Relaxed structures from a DFT study of an interstitial O2 molecule in amorphous In-Ga-Zn oxide (In:Ga:Zn = 1:3:2)

They can include metastable forms and reference structures, such as a clean host or a free molecule. Learned potentials proposed many of the starting structures, and made any amorphous part.

A periodic cell (Ga36In12O98Zn24, charge -2), relaxed in HSE06:
170
Lattice="12.9295 0 0 0 12.9295 0 0 0 12.9295" pbc="T T T"
Ga 4.069 6.622 0.118
Ga 1.086 7.792 0.123
O 1.816 11.485 0.199
O 6.82 1.907 0.518
O 2.123 2.12 0.528
Ga 3.912 1.995 0.668
O 5.481 7.614 0.731
O 4.681 10.517 0.815
In 8.448 3.325 0.874
O 0.415 6.268 0.891
O 4.271 0.203 0.967
O 6.053 5.071 0.987
Ga 7.223 6.517 1.202
In 11.348 6.167 1.364
Ga 11.018 9.769 1.407
O 3.256 5.662 1.464
O 0.222 0.701 1.639
O 1.567 8.77 1.638
O 7.294 12.168 1.744
O 10.341 12.532 1.662
Ga 1.373 10.633 1.792
O 8.534 5.054 2.022
O 12.445 10.8 1.974
Ga 6.91 1.024 2.132
O 4.403 2.994 2.145
O 10.779 8.005 2.086
Ga 1.328 2.034 2.182
Ga 4.712 4.786 2.186
Zn 1.453 5.22 2.188
O 9.339 10.005 2.196
Ga 8.925 11.726 2.518
O 8.423 1.972 2.576
O 7.43 7.68 2.618
In 4.868 11.721 2.585
Ga 11.936 12.703 2.6
O 0.647 3.593 2.761
O 2.642 11.433 2.913
O 11.203 5.17 3.149
Ga 9.099 8.335 3.125
Ga 2.207 8.003 3.248
O 5.657 0.679 3.463
O 2.404 1.291 3.506
O 3.954 8.393 3.486
Zn 5.661 7.583 3.581
O 11.273 1.367 3.679
Ga 9.271 4.979 3.696
O 5.245 5.602 3.693
Zn 4.11 2.035 3.819
Zn 11.942 3.409 3.842
O 1.594 6.372 3.837
Ga 9.435 1.532 4.112
O 12.873 12.327 4.21
O 9.129 12.464 4.164
Ga 1.841 12.605 4.223
O 9.484 6.778 4.286
O 5.438 10.69 4.254
O 1.577 9.305 4.367
O 9.857 3.459 4.612
Zn 11.426 6.515 4.651
O 8.922 9.356 4.708
In 3.581 9.914 4.973
Zn 6.995 9.884 5.12
In 5.851 4.55 5.305
O 7.885 4.929 5.279
Ga 12.181 0.782 5.374
Zn 6.255 1.161 5.366
O 8.072 1.731 5.414
O 4.974 2.718 5.374
O 6.452 7.979 5.362
Ga 1.434 5.801 5.599
Zn 8.042 6.928 5.642
O 2.795 11.769 5.594
O 12.384 2.69 5.712
O 12.571 5.328 5.671
O 11.618 8.104 5.814
Zn 0.398 9.049 5.761
O 1.175 0.733 5.923
Ga 9.439 11.889 5.922
O 10.502 0.472 6.191
Ga 8.536 3.332 6.194
O 2.358 4.349 6.184
Ga 9.999 8.962 6.159
O 7.716 11.27 6.335
O 3.812 8.861 6.714
In 1.296 2.602 6.845
Ga 11.635 4.045 6.823
O 1.23 7.247 6.82
O 10.498 10.605 6.756
O 5.151 5.579 6.913
Zn 5.208 7.596 6.872
Ga 1.472 11.998 6.945
O 8.972 7.799 7.143
O 5.86 0.519 7.18
O 0.687 10.316 7.155
O 9.976 3.156 7.397
Zn 3.872 4.051 7.388
O 7.158 3.493 7.519
O 10.758 5.583 7.453
O 12.619 12.588 7.626
In 12.276 6.907 7.693
Zn 3.975 0.565 7.757
Ga 6.999 12.075 7.787
Zn 10.341 1.294 7.931
Zn 2.431 8.395 7.933
O 3.023 2.283 7.97
O 12.579 1.005 8.14
O 0.055 3.743 8.135
In 11.939 10.613 8.434
O 2.633 12.231 8.358
Zn 6.397 5.126 8.466
O 6.265 7.751 8.47
O 8.479 12.87 8.505
Zn 6.465 2.005 8.562
Zn 9.556 4.714 8.632
Ga 8.092 7.653 8.733
O 11.959 8.55 8.901
O 5.95 11.168 9.006
O 4.783 4.202 9.195
O 8.089 5.849 9.296
O 3.264 7.026 9.365
O 4.783 1.009 9.597
O 2.36 9.49 9.583
O 12.768 6.116 9.746
Zn 6.194 9.305 9.659
Ga 0.418 4.383 9.826
O 10.434 1.153 9.871
O 8.127 9.019 9.931
O 10.552 11.057 9.915
Ga 2.074 11.299 9.864
Ga 3.64 5.392 10.031
Ga 9.426 12.46 10.034
O 0.28 11.46 10.068
In 3.15 2.264 10.194
O 2.226 4.191 10.184
Ga 5.07 12.216 10.204
In 12.622 0.911 10.256
O 7.228 1.982 10.323
O 10.007 4.049 10.378
Ga 12.003 7.65 10.537
Ga 3.332 8.376 10.625
Zn 9.009 2.365 10.748
O 1.702 0.949 10.851
O 10.245 7.347 10.919
O 12.642 3.104 10.991
O 3.533 11.619 11.003
O 4.965 9.047 11.135
In 9.02 5.7 11.385
Zn 11.86 10.998 11.478
O 4.545 5.601 11.606
Ga 6.224 1.471 11.733
Ga 11.136 3.6 11.822
O 12.908 8.509 11.846
In 9.023 8.882 11.79
O 5.961 12.588 11.753
O 8.876 12.684 11.763
O 4.645 2.544 11.945
O 7.76 4.141 11.997
O 12.094 12.923 12.05
Zn 5.869 4.314 12.077
O 2.747 7.651 12.241
O 9.998 2.364 12.646
O 7.363 9.876 12.613
O 10.631 9.964 12.578
O 8.226 7.084 12.712
Zn 7.478 11.762 12.687
Zn 1.04 0.413 12.761
Zn 10.385 0.423 12.846
O 10.64 5.051 12.79
Ga 3.614 11.728 12.845
Ga 5.686 9.236 12.853
